Relaxed point defects in Al2GaN3 (Cmc21)

Each is one defect in a periodic cell, named by the atoms that it adds and removes. Nearby atoms may have rearranged, and its site needn't be the most stable one. Unless it was free, the lattice is the bulk crystal's, which may come from another functional.

One N vacancy (Al32Ga16N47, net moment 1 μB), relaxed in r2SCAN:
95
Lattice="0 -10.8407 0 9.3914 5.4203 0 0 -16.261 10.1121" pbc="T T T"
Ga 0 -7.236 0.026
Al 3.118 -7.229 0
Al 1.571 -4.528 0.009
Ga 4.693 -4.504 0.002
Al 3.122 -1.815 0.006
Al 6.274 -1.809 0
Ga 4.698 0.916 0.002
Al 7.821 0.892 0.009
Al 6.269 3.605 0.006
N 1.634 -9.978 1.87
N 3.089 -7.251 1.896
N 6.299 -7.263 1.903
N 1.6 -4.558 1.906
N 7.757 -4.557 1.87
N 3.092 -1.843 1.903
N 6.302 -1.831 1.896
N 7.792 0.862 1.906
N 0 -12.608 1.961
N 4.701 -9.897 1.962
N 0 -7.241 1.994
N 4.69 -4.477 1.962
Ga 0 -14.471 2.532
Ga 4.697 -11.761 2.528
Al 1.576 -11.74 2.52
Al 3.121 -9.03 2.512
Al 6.276 -9.04 2.532
Al 1.563 -6.342 2.546
Ga 4.695 -6.341 2.528
Al 7.815 -6.32 2.52
Al 3.115 -3.619 2.532
Al 6.27 -3.61 2.512
Al 7.828 -0.922 2.546
Ga 0 -9.142 2.609
N 3.093 -14.43 4.431
N 1.601 -11.708 4.425
N 7.799 -11.725 4.439
N 3.07 -9 4.412
N 6.299 -9.009 4.431
N 1.592 -6.305 4.439
N 7.791 -6.288 4.425
N 6.322 -3.58 4.412
N 0 -14.493 4.492
N 4.698 -11.786 4.49
N 4.694 -6.366 4.49
Al 1.559 -9.922 5.031
Al 7.832 -4.501 5.031
Ga 0 -18.136 5.123
Al 1.57 -15.366 5.062
Ga 4.703 -15.344 5.056
Ga 0 -12.634 5.057
Al 3.122 -12.647 5.058
Al 6.283 -12.643 5.06
Ga 4.689 -9.924 5.056
Al 7.821 -9.946 5.062
Al 3.109 -7.223 5.06
Al 6.27 -7.227 5.058
N 1.586 -20.791 6.93
N 7.805 -15.371 6.93
N 3.091 -18.084 6.956
N 6.303 -18.079 6.953
N 1.612 -15.37 6.957
N 4.705 -15.306 7.013
N 3.089 -12.659 6.953
N 6.3 -12.663 6.956
N 0 -12.601 7.012
N 4.687 -9.885 7.013
N 7.78 -9.949 6.957
N 0 -17.979 7.096
Ga 0 -19.855 7.593
Al 3.111 -19.862 7.581
Ga 4.697 -17.17 7.588
Al 7.824 -17.155 7.583
Al 1.585 -17.141 7.603
Ga 0 -14.463 7.586
Al 3.127 -14.438 7.581
Al 6.28 -14.442 7.581
Al 1.568 -11.734 7.583
Ga 4.694 -11.75 7.588
Al 7.806 -11.721 7.603
Al 6.265 -9.018 7.581
N 0 -25.345 9.539
N 1.597 -22.564 9.482
N 4.695 -22.628 9.546
N 3.083 -19.856 9.478
N 6.294 -19.845 9.475
N 4.696 -17.208 9.546
N 1.615 -17.14 9.493
N 7.794 -17.144 9.482
N 3.098 -14.425 9.475
N 6.309 -14.435 9.478
N 7.776 -11.719 9.493
N 0 -19.921 9.552
Al 7.81 -20.781 10.103
Ga 0 -18.051 10.108
Al 1.581 -15.361 10.103
